Relaxed point defects in Al5CuS7Te (P-3m1)

Each is one defect in a periodic cell, named by the atoms that it adds and removes. Nearby atoms may have rearranged, and its site needn't be the most stable one. Unless it was free, the lattice is the bulk crystal's, which may come from another functional.

Cu in place of one Te atom (Al30Cu7S42Te5, charge -1), relaxed in r2SCAN+rVV10:
84
Lattice="0 0 12.4049 11.0359 6.3716 0 0 12.7432 0" pbc="T T T"
Te 3.624 10.749 1.424
Te 7.423 16.863 1.419
Cu 0.133 4.265 1.499
S 3.762 4.226 1.814
S 9.063 7.378 1.796
S 1.858 7.536 1.806
S 7.287 10.534 1.806
S 1.603 1.363 1.933
S 5.527 7.444 1.859
S 0.03 10.603 1.914
S 9.334 13.472 1.928
S 5.512 13.835 1.921
Al 1.925 5.379 2.357
Al 5.439 5.362 2.591
Al 3.681 8.411 2.59
Al 9.215 11.263 2.631
Al 5.659 11.761 2.611
Al 1.633 11.979 2.585
Al 7.501 14.54 2.589
Al 9.327 18.107 2.613
Al 10.634 8.673 2.655
Cu 3.613 2.148 2.761
Cu 7.333 8.479 2.816
Cu 11.018 14.804 2.763
S 1.891 5.341 4.854
S 5.51 5.318 4.913
S 9.222 5.33 4.931
S 3.682 8.484 4.912
S 5.557 11.688 4.929
S 1.805 11.751 4.91
S 7.4 14.801 4.912
S 3.677 2.132 5.027
S 0.008 8.49 5.027
S 10.973 8.488 4.965
S 9.178 11.625 4.954
S 7.358 8.492 5.063
Al -0.001 0.021 6.207
Al 1.84 3.234 6.165
Al 0.044 6.34 6.159
Al 3.657 6.358 6.165
Al 7.354 6.365 6.202
Al 1.841 9.563 6.178
Al 5.514 9.555 6.199
Al 9.217 9.565 6.246
Al 7.381 12.726 6.199
Al 3.669 12.759 6.19
Al 5.524 15.924 6.179
Al 9.207 15.909 6.19
S 3.668 10.632 7.349
S 0.045 4.268 7.391
S 7.364 16.972 7.35
S 1.813 1.074 7.49
S 3.69 4.277 7.48
S 1.871 7.424 7.479
S 5.482 7.412 7.476
S 9.212 7.415 7.518
S 7.356 10.639 7.511
S 0.008 10.651 7.474
S 5.55 13.792 7.472
S 9.196 13.77 7.485
Cu 0.023 4.257 9.639
Cu 3.677 10.626 9.597
Cu 7.363 16.985 9.599
Al 1.711 1.01 9.798
Al 3.684 4.395 9.794
Al 1.969 7.364 9.793
Al 5.391 7.359 9.782
Al 9.326 7.364 9.821
Al 0.006 10.761 9.785
Al 7.368 10.767 9.815
Al 5.646 13.735 9.782
Al 9.086 13.717 9.793
S 5.553 5.295 10.539
S 3.685 8.531 10.537
S 1.863 11.68 10.534
S 5.494 11.671 10.535
S 7.369 14.886 10.531
S 9.179 18.031 10.54
S 0 2.163 10.589
S 1.834 5.308 10.577
S 9.235 11.66 10.585
Te 7.348 8.496 11.031
Te 3.687 14.867 11.036
Te 11.033 14.866 11.036

Cu in place of one Al atom (Al29Cu7S42Te6, charge -2), relaxed in r2SCAN+rVV10:
84
Lattice="0 0 12.4049 11.0359 6.3716 0 0 12.7432 0" pbc="T T T"
Te 0.001 4.255 1.363
Te 3.686 10.613 1.365
Te 7.351 16.984 1.365
S 1.85 1.067 1.892
S 3.674 4.225 1.863
S 1.822 7.447 1.861
S 5.54 7.441 1.867
S 9.186 7.439 1.882
S 0.001 10.607 1.884
S 7.361 10.597 1.862
S 5.496 13.811 1.861
S 9.215 13.82 1.867
Al 1.958 5.382 2.621
Al 5.396 5.374 2.62
Al 3.682 8.355 2.622
Al 5.64 11.747 2.621
Al 9.078 11.753 2.62
Al 7.352 14.726 2.62
Al 9.303 5.37 2.664
Al 11.034 8.372 2.667
Al 1.734 11.74 2.669
Cu 0.002 8.5 2.791
Cu 7.363 8.494 2.788
Cu 3.676 14.864 2.793
S 0.001 2.185 4.914
S 1.87 5.328 4.924
S 5.487 5.324 4.923
S 3.68 8.462 4.925
S 1.892 11.651 4.915
S 5.548 11.698 4.923
S 9.168 11.703 4.922
S 7.355 14.833 4.922
S 9.144 18.02 4.911
S 3.697 2.134 5.036
S 0 8.476 5.034
S 7.341 8.509 5.034
Cu 0.008 0.019 6.233
Al 1.813 3.14 6.201
Al 5.52 3.186 6.198
Al 0.002 6.373 6.201
Al 3.681 6.372 6.202
Al 7.414 6.372 6.197
Al 9.225 9.512 6.199
Al 1.812 9.607 6.201
Al 5.52 9.558 6.2
Al 3.625 12.744 6.201
Al 7.359 12.745 6.199
Al 9.228 15.979 6.201
S 7.343 4.241 7.364
S 0.003 4.269 7.367
S 3.697 10.608 7.366
S 1.897 1.096 7.493
S 3.684 4.283 7.478
S 1.87 7.415 7.478
S 5.49 7.419 7.478
S 9.144 7.467 7.488
S 0.002 10.556 7.492
S 7.361 10.655 7.477
S 5.551 13.791 7.477
S 9.171 13.786 7.478
Cu 0 4.243 9.611
Cu 7.361 4.25 9.61
Cu 3.675 10.62 9.614
Al 9.304 7.374 9.735
Al 0.004 10.741 9.738
Al 1.735 13.743 9.74
Al 3.686 4.388 9.78
Al 1.962 7.361 9.78
Al 5.397 7.367 9.78
Al 7.357 10.76 9.779
Al 5.643 13.74 9.78
Al 9.08 13.733 9.78
S 0.002 2.136 10.518
S 1.823 5.295 10.534
S 5.542 5.303 10.539
S 3.678 8.518 10.54
S 1.853 11.675 10.521
S 5.498 11.673 10.533
S 9.216 11.669 10.541
S 7.364 14.891 10.538
S 9.188 18.047 10.51
Te 3.688 2.129 11.038
Te 0.004 8.485 11.039
Te 7.352 8.502 11.038

Cu in place of one Al atom (Al29Cu7S42Te6, charge -1, atomic moments summing to 0.9 μB), loosely relaxed in r2SCAN+rVV10:
84
Lattice="0 0 12.4049 11.0359 6.3716 0 0 12.7432 0" pbc="T T T"
Te 3.688 10.613 1.35
Te 0.001 4.254 1.359
Te 7.364 4.252 1.383
S 1.851 1.068 1.889
S 3.677 4.223 1.868
S 1.821 7.449 1.86
S 5.541 7.442 1.862
S 9.182 7.443 1.878
S 0.002 10.604 1.879
S 7.361 10.595 1.856
S 5.495 13.815 1.87
S 9.215 13.819 1.866
Al 1.956 5.385 2.616
Al 5.397 5.38 2.624
Al 3.684 8.357 2.616
Al 1.741 11.735 2.647
Al 5.64 11.742 2.614
Al 9.077 11.752 2.618
Al 7.356 14.726 2.624
Al 9.321 5.382 2.664
Al 11.032 8.373 2.651
Cu 3.673 2.121 2.792
Cu 0.001 8.5 2.787
Cu 7.361 8.495 2.786
S 1.867 5.33 4.92
S 5.498 5.326 4.929
S 9.177 5.302 4.94
S 3.686 8.46 4.921
S 11.025 8.549 4.911
S 1.894 11.64 4.9
S 5.553 11.694 4.918
S 9.17 11.701 4.924
S 7.361 14.842 4.929
S 0.005 8.479 5.034
S 7.343 8.509 5.033
S 3.687 14.87 5.038
Cu 0.002 0.007 6.218
Al 1.806 3.158 6.188
Al 5.519 3.186 6.2
Al 0.002 6.373 6.202
Al 3.681 6.373 6.2
Al 7.399 6.393 6.216
Al 9.211 9.528 6.205
Al 1.83 9.59 6.196
Al 5.52 9.558 6.201
Al 3.64 12.723 6.183
Al 7.359 12.744 6.2
Al 9.233 15.96 6.213
S 7.351 4.245 7.362
S -0.001 4.266 7.368
S 3.697 10.608 7.369
S 3.677 4.275 7.472
S 1.87 7.415 7.478
S 5.486 7.422 7.483
S 9.147 7.475 7.502
S 0.015 10.567 7.492
S 7.354 10.656 7.481
S 1.859 13.813 7.462
S 5.541 13.789 7.472
S 9.172 13.787 7.482
Cu 0.001 4.243 9.616
Cu 3.677 10.62 9.617
Cu 7.364 16.993 9.608
Al 1.718 13.733 9.74
Al 3.683 4.388 9.778
Al 1.96 7.363 9.784
Al 5.398 7.374 9.788
Al 9.298 7.38 9.756
Al 0.007 10.741 9.752
Al 7.355 10.757 9.786
Al 5.641 13.735 9.778
Al 9.084 13.729 9.786
S 0.001 2.14 10.524
S 1.824 5.295 10.535
S 5.544 5.3 10.531
S 9.187 5.303 10.511
S 3.677 8.519 10.545
S 1.857 11.672 10.526
S 5.498 11.673 10.539
S 9.217 11.665 10.542
S 7.362 14.891 10.532
Te 3.673 2.122 11.024
Te -0.001 8.491 11.045
Te 7.35 8.501 11.054

Al in place of one S atom (Al31Cu6S41Te6, charge +1), relaxed in r2SCAN+rVV10:
84
Lattice="0 0 12.4049 11.0359 6.3716 0 0 12.7432 0" pbc="T T T"
Al 4.776 14.423 1.016
Te 0.036 4.227 1.344
Te 3.902 10.803 1.483
Te 7.3 16.71 1.489
S 1.807 1.048 1.805
S 3.679 4.277 1.808
S 9.137 7.331 1.832
S 5.595 7.41 1.822
S 1.915 7.525 1.82
S 0.061 10.562 1.825
S 7.409 10.546 1.866
S 9.291 13.794 1.877
Al 5.452 5.366 2.624
Al 1.94 5.458 2.585
Al 10.956 8.324 2.579
Al 3.791 8.412 2.601
Al 1.765 11.713 2.616
Al 9.119 11.722 2.596
Al 9.334 18.003 2.603
Al 5.964 12.02 2.709
Al 7.294 14.299 2.723
Cu 0.071 8.485 2.799
Cu 7.381 8.453 2.804
Cu 3.292 2.333 2.885
S 0.002 2.077 4.888
S 1.877 5.32 4.888
S 5.508 5.313 4.92
S 3.712 8.469 4.916
S 1.829 11.679 4.917
S 9.189 11.679 4.925
S 9.231 18.028 4.916
S 0.018 8.479 5.048
S 7.372 8.481 5.049
S 5.579 11.675 4.98
S 3.723 14.836 5.031
S 7.391 14.813 4.988
Al 1.833 3.181 6.179
Al 0.003 6.359 6.2
Al 3.693 6.377 6.183
Al 7.377 6.369 6.214
Al 1.849 9.534 6.211
Al 5.538 9.541 6.225
Al 9.203 9.552 6.199
Al 0 12.72 6.18
Al 3.699 12.688 6.201
Al 7.37 12.73 6.243
Al 5.569 15.929 6.206
Al 9.219 15.911 6.227
S 0.018 4.231 7.349
S 3.685 4.275 7.44
S 3.68 10.599 7.376
S 1.814 13.776 7.442
S 7.371 16.994 7.376
S 1.878 7.409 7.476
S 5.501 7.411 7.493
S 9.233 7.407 7.475
S 0.01 10.635 7.489
S 7.377 10.628 7.512
S 5.528 13.794 7.481
S 9.194 13.777 7.516
Cu 7.344 4.244 9.623
Cu 3.67 10.62 9.622
Cu 11.021 10.619 9.593
Al 1.612 0.935 9.732
Al 3.668 4.492 9.73
Al 5.666 13.71 9.75
Al 9.288 7.348 9.793
Al 1.957 7.385 9.795
Al 5.383 7.372 9.809
Al 7.362 10.759 9.82
Al 9.071 13.723 9.825
Al 11.016 17.124 9.806
S 1.797 5.309 10.524
S 11.008 8.52 10.53
S 5.531 5.296 10.557
S 9.156 5.288 10.561
S 3.672 8.532 10.57
S 1.85 11.662 10.554
S 5.485 11.677 10.555
S 9.224 11.659 10.573
S 7.334 14.887 10.563
Te 3.627 2.152 10.821
Te 7.344 8.493 11.042
Te 11.029 14.865 11.043

Al in place of one S atom (Al31Cu6S41Te6, charge +3), relaxed in r2SCAN+rVV10:
84
Lattice="0 0 12.4049 11.0359 6.3716 0 0 12.7432 0" pbc="T T T"
Cu 3.677 2.129 0.916
Te 0.007 4.248 1.342
Te 3.687 10.616 1.34
Te 7.372 16.996 1.344
S 1.835 7.413 1.856
S 5.543 7.428 1.86
S 9.222 7.459 1.865
S 0.034 10.62 1.865
S 7.343 10.618 1.855
S 9.207 13.824 1.859
S 3.693 4.065 2.228
S 5.372 13.9 2.215
S 2.027 13.907 2.277
Al 3.684 8.335 2.626
Al 9.065 11.761 2.626
Al 9.347 18.137 2.628
Al 1.885 5.385 2.677
Al 5.492 5.397 2.669
Al 11.004 8.43 2.687
Al 1.768 11.677 2.684
Al 5.611 11.676 2.673
Al 7.422 14.794 2.667
Cu 0.013 8.497 2.788
Cu 7.37 8.5 2.788
Al 3.749 14.889 3.764
S 9.231 5.329 4.936
S 3.676 8.451 4.937
S 9.158 11.7 4.937
S 1.818 5.318 4.971
S 5.529 5.332 4.961
S 11.015 8.507 4.981
S 1.836 11.656 4.978
S 5.52 11.658 4.967
S 7.384 14.863 4.959
S 7.355 8.496 5.054
S 11.035 14.863 5.054
Al 3.673 6.383 6.223
Al 11.018 6.362 6.227
Al 7.366 12.732 6.222
Al 1.639 3.301 6.343
Al 7.395 6.399 6.25
Al 1.825 9.494 6.254
Al 5.523 9.493 6.254
Al 9.132 9.576 6.255
Al 3.681 12.525 6.327
Al 10.983 12.781 6.254
Al 9.24 15.948 6.252
Al 5.665 16.011 6.272
S 1.888 1.091 7.396
S 3.669 4.187 7.395
S 7.419 4.283 7.423
S 3.675 10.507 7.443
S 5.463 13.827 7.396
S 1.854 7.39 7.521
S 5.494 7.388 7.519
S 9.233 7.432 7.519
S 0.019 10.652 7.518
S 7.326 10.654 7.521
S 10.928 10.677 7.451
S 9.146 13.807 7.519
Al 1.655 0.956 9.743
Cu 7.367 4.255 9.662
Al 3.673 4.45 9.739
Cu 3.671 10.581 9.682
Cu 10.994 10.636 9.691
Al 5.689 13.7 9.739
Al 1.955 7.371 9.849
Al 5.392 7.368 9.847
Al 9.302 7.355 9.845
Al 7.359 10.752 9.849
Al 9.075 13.731 9.849
Al 11.021 17.122 9.844
S 0.006 2.149 10.543
S 1.814 5.28 10.539
S 5.529 5.279 10.544
S 1.863 11.675 10.542
S 5.478 11.676 10.539
S 7.334 14.893 10.544
S 9.169 5.294 10.598
S 3.675 8.505 10.62
S 9.197 11.677 10.626
Te 3.673 2.122 10.846
Te 7.352 8.492 11.084
Te 11.031 14.865 11.084

Al in place of one S atom (Al31Cu6S41Te6, charge -1), relaxed in r2SCAN+rVV10:
84
Lattice="0 0 12.4049 11.0359 6.3716 0 0 12.7432 0" pbc="T T T"
Te 0.017 4.237 1.391
Te 3.68 10.634 1.394
Te 7.337 16.976 1.404
S 9.138 7.417 1.811
S 1.817 7.48 1.812
S 5.531 7.48 1.818
S 7.39 10.572 1.813
S 9.247 13.79 1.819
S 10.995 16.945 1.811
S 1.791 1.033 1.997
S 3.673 4.293 1.998
S 5.559 13.775 1.985
Cu 3.679 14.862 2.381
Al 3.673 8.353 2.625
Al 9.075 11.744 2.625
Al 9.313 18.118 2.626
Al 1.903 5.455 2.66
Al 5.444 5.454 2.665
Al 10.936 8.358 2.657
Al 1.672 11.661 2.656
Al 5.679 11.663 2.656
Al 7.447 14.726 2.663
Cu 7.356 8.49 2.802
Cu 11.034 14.865 2.801
Al 3.671 2.123 4.931
S 9.21 5.317 4.927
S 1.8 5.52 4.924
S 5.545 5.517 4.928
S 10.838 8.423 4.921
S 3.675 8.48 4.928
S 1.678 11.547 4.921
S 5.681 11.544 4.921
S 9.184 11.684 4.929
S 7.55 14.787 4.926
S 7.351 8.49 5.054
S 11.029 14.867 5.054
Al 1.716 3.264 6.07
Al 5.635 3.253 6.077
Al 3.686 12.599 6.066
Al 7.374 6.4 6.217
Al 11.026 6.366 6.244
Al 1.82 9.528 6.213
Al 5.533 9.524 6.216
Al 9.161 9.554 6.214
Al 7.374 12.732 6.248
Al 11.015 12.774 6.216
Al 9.231 15.929 6.216
Al 3.677 6.389 6.251
S 7.382 4.261 7.35
S 3.679 10.592 7.351
S 11.011 10.634 7.353
S 1.757 1.014 7.459
S 3.675 4.351 7.466
S 1.855 7.441 7.516
S 5.504 7.441 7.521
S 9.202 7.417 7.514
S 7.372 10.627 7.516
S 5.608 13.749 7.464
S 9.197 13.789 7.52
S 11.026 17.003 7.514
Cu 0.015 4.24 9.609
Cu 7.344 4.239 9.608
Cu 3.68 10.634 9.607
Al 1.689 0.975 9.724
Al 3.678 4.427 9.731
Al 5.673 13.715 9.729
Al 1.969 7.364 9.82
Al 5.391 7.363 9.823
Al 9.325 7.359 9.817
Al 0 10.767 9.817
Al 7.364 10.766 9.819
Al 9.073 13.729 9.823
S 0.006 2.146 10.562
S 1.82 5.297 10.564
S 5.538 5.295 10.565
S 9.163 5.289 10.554
S 3.681 8.537 10.563
S 1.863 11.675 10.561
S 5.498 11.671 10.561
S 9.234 11.661 10.564
S 7.355 14.89 10.564
Te 3.682 2.126 10.94
Te 0.001 8.497 11.043
Te 7.36 8.496 11.043

Al in place of one S atom (Al31Cu6S41Te6, charge -3), loosely relaxed in r2SCAN+rVV10:
84
Lattice="0 0 12.4049 11.0359 6.3716 0 0 12.7432 0" pbc="T T T"
Te 0.072 4.205 1.27
Te 7.366 4.27 1.391
Te 3.664 10.597 1.388
S 7.3 10.558 1.585
S 9.217 13.888 1.594
S 3.703 4.195 1.832
S 1.898 13.806 1.844
S 1.789 7.414 1.924
S 5.512 7.432 1.86
S 9.188 7.482 1.914
S 5.546 13.786 1.928
S 11.031 16.997 1.851
Al 9.029 11.778 2.39
Al 0.047 2 2.623
Al 1.968 5.325 2.626
Al 5.391 5.369 2.618
Al 9.327 5.408 2.635
Al 3.658 8.332 2.636
Al 5.705 11.684 2.613
Al 1.724 11.753 2.618
Al 7.441 14.705 2.613
Cu 7.327 8.577 2.764
Cu 3.711 14.851 2.808
Cu 10.946 14.857 2.765
Al 9.184 11.679 4.813
S 0.157 2.018 4.911
S 2.003 5.222 4.913
S 5.495 5.303 4.919
S 9.237 5.363 4.936
S 3.657 8.439 4.935
S 5.414 11.568 4.881
S 1.836 11.688 4.918
S 7.4 15.025 4.879
S 7.237 8.406 5.02
S 0.009 8.65 5.02
S 3.734 14.836 5.06
Al 1.882 3.16 6.231
Al 3.681 6.331 6.179
Al 7.339 6.38 6.17
Al 5.528 9.532 6.216
Al 1.826 9.567 6.171
Al 9.236 9.616 6.197
Al 3.718 12.684 6.154
Al 10.99 12.689 6.194
Al 0.038 12.758 6.181
Al 5.583 15.927 6.155
Al 9.22 15.943 6.217
Al 7.45 12.699 6.259
S 7.372 4.276 7.368
S 1.854 7.4 7.444
S 9.237 7.437 7.448
S 3.666 10.592 7.368
S 0.176 4.137 7.473
S 3.749 4.252 7.494
S 5.473 7.385 7.494
S 0.027 10.687 7.496
S 1.874 13.744 7.492
S 5.597 13.764 7.466
S 7.256 10.53 7.612
S 9.219 13.952 7.614
Cu 3.693 10.633 9.613
Cu 7.353 16.977 9.614
Cu 0.049 4.219 9.71
Al 1.971 7.368 9.74
Al 9.324 7.36 9.742
Al 3.699 4.398 9.782
Al 5.406 7.349 9.786
Al 7.318 10.738 9.839
Al 0.024 10.766 9.788
Al 1.721 13.718 9.78
Al 5.672 13.722 9.769
Al 9.076 13.792 9.843
S 3.689 8.518 10.521
S 9.213 11.68 10.517
S 9.186 18.036 10.515
S 0.002 2.092 10.582
S 1.867 5.329 10.57
S 5.551 5.294 10.571
S 1.877 11.667 10.571
S 5.478 11.69 10.609
S 7.332 14.905 10.619
Te 3.684 14.865 11
Te 7.374 8.446 11.056
Te 0.057 8.514 11.057

Al in place of one S atom (Al31Cu6S41Te6, charge +2, atomic moments summing to 0.4 μB), relaxed in r2SCAN+rVV10:
84
Lattice="0 0 12.4049 11.0359 6.3716 0 0 12.7432 0" pbc="T T T"
Cu 3.678 14.86 0.982
Te 0.054 4.211 1.364
Te 3.689 10.603 1.353
Te 7.385 16.985 1.357
S 5.557 7.415 1.838
S 0.033 10.596 1.831
S 7.396 10.59 1.813
S 9.249 13.788 1.819
S 1.861 7.368 1.879
S 9.257 7.449 1.88
S 5.413 13.867 2.254
S 3.724 3.993 2.374
S 2.079 13.893 2.373
Al 3.704 8.318 2.629
Al 9.102 11.736 2.625
Al 9.362 18.121 2.628
Al 0.016 2.029 2.716
Al 1.927 5.339 2.718
Al 5.488 5.391 2.682
Al 5.664 11.632 2.652
Al 1.75 11.669 2.679
Al 7.477 14.762 2.653
Cu 0.032 8.479 2.782
Cu 7.385 8.486 2.783
Al 3.967 14.716 4.028
S 9.226 5.335 4.932
S 3.67 8.456 4.933
S 5.606 11.593 4.926
S 9.177 11.689 4.938
S 7.486 14.827 4.927
S 1.801 5.307 5.011
S 5.535 5.429 4.958
S 11.017 8.528 5.01
S 1.748 11.606 4.956
S 0.002 8.49 5.053
S 7.36 8.498 5.054
Al 3.682 12.652 6.106
Al 5.602 15.969 6.103
Al 3.664 6.392 6.233
Al 7.372 6.4 6.238
Al 11.011 6.373 6.231
Al 1.823 9.53 6.237
Al 5.511 9.518 6.24
Al 7.369 12.735 6.22
Al 9.23 15.951 6.237
Al 9.118 9.579 6.258
Al 10.976 12.799 6.26
Al 1.572 3.337 6.469
S 1.839 1.123 7.42
S 3.625 4.213 7.417
S 7.358 4.259 7.357
S 3.667 10.612 7.361
S 5.492 13.82 7.366
S 1.847 7.419 7.52
S 5.48 7.417 7.52
S 9.212 7.434 7.519
S 7.323 10.657 7.526
S 10.866 10.716 7.506
S 9.147 13.814 7.527
S 11.03 17.03 7.517
Cu 7.337 4.253 9.601
Cu 3.657 10.62 9.604
Al 1.64 0.977 9.748
Al 3.65 4.454 9.744
Al 5.665 13.716 9.688
Al 1.942 7.388 9.839
Al 5.368 7.384 9.834
Al 9.284 7.361 9.838
Cu 10.977 10.647 9.752
Al 7.338 10.769 9.849
Al 9.055 13.74 9.85
Al 11 17.138 9.831
S 5.515 5.294 10.527
S 1.846 11.684 10.528
S 5.455 11.697 10.522
S 7.309 14.904 10.526
S 1.806 5.307 10.565
S 9.133 5.293 10.568
S 3.657 8.549 10.578
S 11.016 8.519 10.573
S 9.165 11.695 10.657
Te 3.661 2.129 10.882
Te 7.333 8.502 11.073
Te 11.016 14.881 11.075

Al in place of one S atom (Al31Cu6S41Te6, charge -2, atomic moments summing to 0.5 μB), loosely relaxed in r2SCAN+rVV10:
84
Lattice="0 0 12.4049 11.0359 6.3716 0 0 12.7432 0" pbc="T T T"
Te 0.104 4.186 1.223
Te 3.681 10.598 1.388
Te 7.377 16.996 1.393
S 7.317 10.554 1.615
S 9.233 13.852 1.645
S 3.716 4.191 1.831
S 1.807 7.414 1.904
S 5.54 7.432 1.876
S 9.193 7.468 1.893
S 0.009 10.608 1.858
S 1.906 13.803 1.851
S 5.549 13.784 1.914
Al 9.093 11.717 2.369
Al 0.047 1.994 2.602
Al 1.979 5.326 2.604
Al 5.405 5.363 2.613
Al 9.337 5.398 2.624
Al 3.674 8.329 2.625
Al 1.733 11.748 2.612
Al 5.71 11.691 2.614
Al 7.441 14.692 2.617
Cu 7.356 8.57 2.774
Cu 3.721 14.848 2.804
Cu 10.973 14.841 2.766
Al 9.267 11.687 4.811
S 0.081 2.049 4.901
S 1.984 5.254 4.899
S 5.513 5.292 4.916
S 9.236 5.351 4.931
S 3.672 8.447 4.929
S 5.509 11.604 4.908
S 1.854 11.706 4.916
S 7.424 14.904 4.908
S 7.276 8.429 5.034
S 0.029 8.661 5.021
S 3.729 14.841 5.055
Al 1.843 3.181 6.2
Al 3.69 6.327 6.173
Al 7.343 6.36 6.177
Al 5.513 9.538 6.213
Al 1.847 9.594 6.176
Al 9.121 9.559 6.233
Al 3.736 12.704 6.159
Al 0.037 12.762 6.178
Al 11.013 12.827 6.171
Al 5.582 15.899 6.162
Al 9.215 15.946 6.216
Al 7.503 12.64 6.366
S 0.06 4.189 7.383
S 7.364 4.26 7.368
S 1.861 7.423 7.44
S 3.675 10.611 7.369
S 3.716 4.248 7.48
S 5.477 7.386 7.487
S 9.218 7.42 7.461
S 0.024 10.687 7.495
S 1.855 13.775 7.477
S 5.611 13.75 7.482
S 7.258 10.526 7.649
S 9.211 13.935 7.63
Cu 3.684 10.637 9.617
Cu 11.027 10.617 9.619
Cu 7.343 16.974 9.617
Al 1.956 7.374 9.742
Al 1.71 0.99 9.768
Al 3.681 4.397 9.769
Al 5.392 7.349 9.786
Al 9.31 7.356 9.762
Al 0.013 10.775 9.792
Al 5.654 13.729 9.794
Al 7.314 10.734 9.899
Al 9.069 13.793 9.88
S 1.822 5.315 10.508
S 3.676 8.52 10.518
S 11.024 8.501 10.531
S 9.172 18.033 10.525
S 5.531 5.292 10.562
S 1.866 11.683 10.562
S 5.463 11.691 10.62
S 9.207 11.683 10.551
S 7.321 14.91 10.631
Te 3.666 2.133 11.006
Te 7.358 8.427 11.073
Te 0.054 8.524 11.064

Al in place of one Te atom (Al31Cu6S42Te5, charge +1), loosely relaxed in r2SCAN+rVV10:
84
Lattice="0 0 12.4049 11.0359 6.3716 0 0 12.7432 0" pbc="T T T"
Te 7.353 4.245 1.447
Te 3.681 10.627 1.449
S 1.791 1.292 1.859
S 3.487 4.208 1.878
S 1.711 7.292 1.875
S 5.501 7.426 1.892
S 9.281 7.625 1.89
S 7.571 10.597 1.893
S 0.019 10.67 1.88
S 9.37 13.649 1.859
S 5.572 13.797 1.878
Al 5.267 5.339 2.599
Al 9.346 5.502 2.596
Al 3.578 8.269 2.599
Al 5.764 11.716 2.596
Al 1.701 11.922 2.59
Al 7.497 14.629 2.591
Al 0.019 2.41 2.667
Al 1.67 5.217 2.725
Al 9.465 11.554 2.668
Cu 7.346 8.49 2.786
Cu 0.017 8.552 2.789
Cu 3.74 14.852 2.785
S 5.458 5.314 4.922
S 9.229 5.365 4.911
S 3.648 8.447 4.922
S 1.816 11.747 4.91
S 5.578 11.688 4.91
S 7.399 14.821 4.91
S 0.008 2.145 4.977
S 1.852 5.322 5.015
S 7.354 8.5 5.045
S 9.214 11.684 4.982
S 3.689 2.132 5.051
S 0.007 8.508 5.052
Al 0.007 0.006 6.199
Al 5.522 3.192 6.192
Al 3.685 6.379 6.238
Al 7.354 6.371 6.173
Al 1.842 9.565 6.193
Al 5.51 9.563 6.173
Al 9.211 9.569 6.235
Al 3.685 12.752 6.18
Al 7.36 12.753 6.198
Al 9.203 15.936 6.183
Al 1.844 3.198 6.259
Al 0.009 6.376 6.258
S 7.364 4.251 7.345
S 3.679 10.631 7.346
S 0.003 4.254 7.43
S 3.683 4.275 7.526
S 1.862 7.432 7.526
S 5.506 7.432 7.491
S 9.208 7.419 7.484
S 7.35 10.643 7.482
S 0.004 10.663 7.479
S 1.828 13.796 7.508
S 5.552 13.795 7.48
S 9.179 13.803 7.507
Cu 7.347 4.247 9.594
Cu 3.669 10.619 9.595
Cu 0.024 4.266 9.668
Al 3.68 4.391 9.831
Al 5.355 7.345 9.795
Al 9.258 7.315 9.76
Al 1.959 7.373 9.83
Al 7.279 10.739 9.759
Al -0.001 10.773 9.787
Al 1.79 13.703 9.8
Al 5.644 13.74 9.788
Al 9.082 13.826 9.8
S 11.018 8.482 10.491
S 9.171 11.683 10.486
S 1.819 5.305 10.624
S 5.55 5.299 10.573
S 3.681 8.537 10.572
S 1.861 11.656 10.576
S 5.472 11.677 10.558
S 7.341 14.907 10.576
S 9.163 18.024 10.559
Te 0.008 8.519 11.072
Te 7.348 8.492 11.052
Te 3.691 14.871 11.072
Al 10.085 10.087 12.279

Al in place of one Te atom (Al31Cu6S42Te5, charge +3), loosely relaxed in r2SCAN+rVV10:
84
Lattice="0 0 12.4049 11.0359 6.3716 0 0 12.7432 0" pbc="T T T"
Te 3.686 10.627 1.359
Te 7.365 16.975 1.362
S 1.869 1.155 1.831
S 3.614 4.172 1.833
S 1.76 7.415 1.828
S 9.168 7.506 1.822
S 7.418 10.541 1.812
S 9.296 13.784 1.811
S 5.509 7.414 1.87
S 0.01 10.634 1.865
S 5.537 13.792 1.86
Al 5.383 5.336 2.609
Al 9.305 5.4 2.606
Al 3.652 8.358 2.605
Al 5.679 11.72 2.606
Al 1.74 11.786 2.611
Al 8.985 11.799 2.633
Al 7.405 14.701 2.605
Al 11.031 8.101 2.734
Al 2.207 5.521 2.756
Cu 0.006 8.541 2.811
Cu 7.319 8.465 2.808
Cu 3.734 14.834 2.822
S 1.832 5.306 4.95
S 5.462 5.303 4.928
S 9.211 5.351 4.922
S 3.647 8.455 4.923
S 11.033 8.501 4.939
S 1.814 11.73 4.929
S 5.562 11.677 4.918
S 9.216 11.668 4.896
S 7.382 14.823 4.917
S 7.339 8.485 5.052
S 3.681 14.859 5.064
S 11.031 14.876 5.053
Al 3.686 6.381 6.247
Al 7.343 6.362 6.208
Al 9.157 9.543 6.219
Al 1.836 9.569 6.206
Al 5.5 9.554 6.2
Al 3.683 12.735 6.214
Al 7.336 12.75 6.211
Al 11.025 12.781 6.232
Al 5.524 15.924 6.21
Al 9.188 15.939 6.201
Al 11.026 19.097 6.241
Al 1.877 3.159 6.26
S 11.03 10.617 7.34
S 7.351 4.245 7.366
S 3.672 10.619 7.366
S 1.793 1.064 7.525
S 3.654 4.278 7.528
S 1.848 7.408 7.516
S 5.489 7.423 7.493
S 9.223 7.439 7.509
S 7.37 10.653 7.495
S 5.537 13.793 7.487
S 9.167 13.772 7.5
S 11.028 17.014 7.491
Cu 7.331 4.255 9.619
Cu 3.652 10.622 9.62
Cu 11.032 10.615 9.553
Al 3.677 4.35 9.841
Al 5.345 7.347 9.8
Al 1.912 7.414 9.825
Al 9.248 7.371 9.818
Al 7.302 10.713 9.802
Al 1.743 13.747 9.84
Al 5.649 13.723 9.793
Al 9.08 13.794 9.807
Al 11.019 17.178 9.796
S 1.767 5.295 10.62
S 5.514 5.294 10.58
S 9.149 5.31 10.56
S 3.651 8.525 10.57
S 11.005 8.552 10.624
S 1.845 11.684 10.578
S 5.48 11.664 10.557
S 9.217 11.659 10.575
S 7.346 14.897 10.566
Te 7.303 8.487 11.068
Te 3.696 14.854 11.088
Te 11.005 14.921 11.07
Al 10.908 10.683 12.195
